Relaxed surfaces of LiSbNi2Te2 (P63/mmc)

Miller indices refer to the conventional cell with roughly a = 4.0 Å, c = 17.1 Å. A slab's termination, or an adsorbate's site, needn't be the most stable one. Unless it was free, the lattice is the bulk crystal's, which may come from another functional.

A (0001) slab (4 Li, 8 Ni, 4 Sb and 8 Te atoms), relaxed in r2SCAN:
24
Lattice="3.9472 0 0 0 6.8368 0 0 0 32.1174" pbc="T T F"
Li 0 0.051 7.798
Te 1.974 5.654 9.044
Te 0 2.333 9.078
Ni 1.974 1.14 10.288
Ni 0 4.569 10.313
Sb 0 0.02 11.595
Sb 1.974 3.405 11.62
Ni 1.974 1.141 12.904
Ni 0 4.558 12.892
Te 0 2.281 14.154
Te 1.974 5.697 14.152
Li 1.974 3.445 16.064
Li 0 6.81 16.054
Te 1.974 1.137 17.963
Te 0 4.558 17.965
Ni 0 2.277 19.213
Ni 1.974 5.697 19.225
Sb 0 0.013 20.498
Sb 1.974 3.398 20.522
Ni 0 2.279 21.83
Ni 1.974 5.686 21.805
Te 1.974 1.085 23.039
Te 0 4.601 23.074
Li 1.974 3.367 24.319

A (0001) slab with H added as an adsorbate (1 H, 8 Li, 16 Ni, 8 Sb and 16 Te atoms), relaxed in r2SCAN with the first 26 atoms held:
49
Lattice="3.9472 6.8368 0 -3.9472 6.8368 0 0 0 32.1174" pbc="T T F"
Li 0 0.051 6.548
Li 0 6.888 6.548
Te 0 2.333 7.828
Te -1.974 5.654 7.794
Te 1.974 5.654 7.794
Te 0 9.17 7.828
Ni -1.974 7.977 9.038
Ni 1.974 7.977 9.038
Ni 0 4.569 9.063
Ni 0 11.406 9.063
Sb 0 0.02 10.345
Sb 0 6.857 10.345
Sb -1.974 10.242 10.37
Sb 1.974 10.242 10.37
Ni 0 4.558 11.642
Ni 0 11.395 11.642
Ni -1.974 7.978 11.654
Ni 1.974 7.978 11.654
Te 0 2.281 12.904
Te -1.974 5.697 12.902
Te 1.974 5.697 12.902
Te 0 9.118 12.904
Li -1.974 3.445 14.814
Li 1.974 3.445 14.814
Li 0 6.81 14.804
Li 0 13.647 14.804
Te 0 4.569 16.724
Te -1.977 7.989 16.706
Te 1.977 7.989 16.706
Te 0 11.416 16.723
Ni 0 9.126 17.942
Ni 0 2.285 17.961
Ni -1.974 5.72 17.974
Ni 1.974 5.72 17.974
Sb 0 0.023 19.298
Sb -1.977 3.427 19.288
Sb 1.977 3.427 19.288
Sb 0 6.856 19.262
Ni 0 9.123 20.537
Ni 0 2.302 20.567
Ni -1.99 5.709 20.57
Ni 1.99 5.709 20.57
Te 0 4.598 21.766
Te -1.959 7.994 21.774
Te 1.959 7.994 21.774
Te 0 11.371 21.813
Li -1.37 2.995 23.838
Li 1.37 2.995 23.838
H 0 2.821 24.837

A (0001) slab with H added as an adsorbate (1 H, 8 Li, 16 Ni, 8 Sb and 16 Te atoms), relaxed in r2SCAN with the first 26 atoms held:
49
Lattice="3.9472 6.8368 0 -3.9472 6.8368 0 0 0 32.1174" pbc="T T F"
Li 0 0.051 6.548
Li 0 6.888 6.548
Te 0 2.333 7.828
Te -1.974 5.654 7.794
Te 1.974 5.654 7.794
Te 0 9.17 7.828
Ni -1.974 7.977 9.038
Ni 1.974 7.977 9.038
Ni 0 4.569 9.063
Ni 0 11.406 9.063
Sb 0 0.02 10.345
Sb 0 6.857 10.345
Sb -1.974 10.242 10.37
Sb 1.974 10.242 10.37
Ni 0 4.558 11.642
Ni 0 11.395 11.642
Ni -1.974 7.978 11.654
Ni 1.974 7.978 11.654
Te 0 2.281 12.904
Te -1.974 5.697 12.902
Te 1.974 5.697 12.902
Te 0 9.118 12.904
Li -1.974 3.445 14.814
Li 1.974 3.445 14.814
Li 0 6.81 14.804
Li 0 13.647 14.804
Te 0.004 4.554 16.711
Te -1.978 7.982 16.713
Te 1.972 7.98 16.7
Te -0.002 11.397 16.715
Ni -0.003 2.281 17.961
Ni -1.97 5.698 17.957
Ni 1.971 5.702 17.957
Ni 0 9.117 17.958
Sb -0.006 0.016 19.291
Sb -1.968 3.407 19.273
Sb -0.002 6.836 19.257
Sb -1.967 10.258 19.299
Ni -2 5.701 20.541
Ni 0.013 2.287 20.574
Ni 1.982 5.704 20.56
Ni 0.013 9.113 20.56
Te -0.028 4.6 21.744
Te -1.944 7.953 21.763
Te 1.976 7.975 21.797
Te 0 11.383 21.784
Li 0.087 2.294 23.537
Li 1.98 4.336 23.853
H 1.099 3.123 24.662

A (0001) slab (8 Li, 16 Ni, 8 Sb and 16 Te atoms), relaxed in r2SCAN with the first 26 atoms held:
48
Lattice="3.9472 6.8368 0 -3.9472 6.8368 0 0 0 32.1174" pbc="T T F"
Li 0 0.051 6.548
Li 0 6.888 6.548
Te 0 2.333 7.828
Te -1.974 5.654 7.794
Te 1.974 5.654 7.794
Te 0 9.17 7.828
Ni -1.974 7.977 9.038
Ni 1.974 7.977 9.038
Ni 0 4.569 9.063
Ni 0 11.406 9.063
Sb 0 0.02 10.345
Sb 0 6.857 10.345
Sb -1.974 10.242 10.37
Sb 1.974 10.242 10.37
Ni 0 4.558 11.642
Ni 0 11.395 11.642
Ni -1.974 7.978 11.654
Ni 1.974 7.978 11.654
Te 0 2.281 12.904
Te -1.974 5.697 12.902
Te 1.974 5.697 12.902
Te 0 9.118 12.904
Li -1.974 3.445 14.814
Li 1.974 3.445 14.814
Li 0 6.81 14.804
Li 0 13.647 14.804
Te 0 4.565 16.71
Te -1.976 7.978 16.706
Te 1.976 7.978 16.706
Te 0 11.394 16.713
Ni 0 2.284 17.957
Ni -1.975 5.702 17.972
Ni 1.975 5.702 17.972
Ni 0 9.113 17.959
Sb 0 0.022 19.24
Sb 0 6.858 19.245
Sb -1.975 10.244 19.265
Sb 1.975 10.244 19.265
Ni -1.97 5.697 20.548
Ni 1.97 5.697 20.548
Ni 0 2.288 20.574
Ni 0 9.129 20.571
Te 0 4.611 21.827
Te -1.974 7.935 21.787
Te 1.974 7.935 21.787
Te 0 11.456 21.813
Li -1.968 10.22 23.063
Li 1.968 10.22 23.063
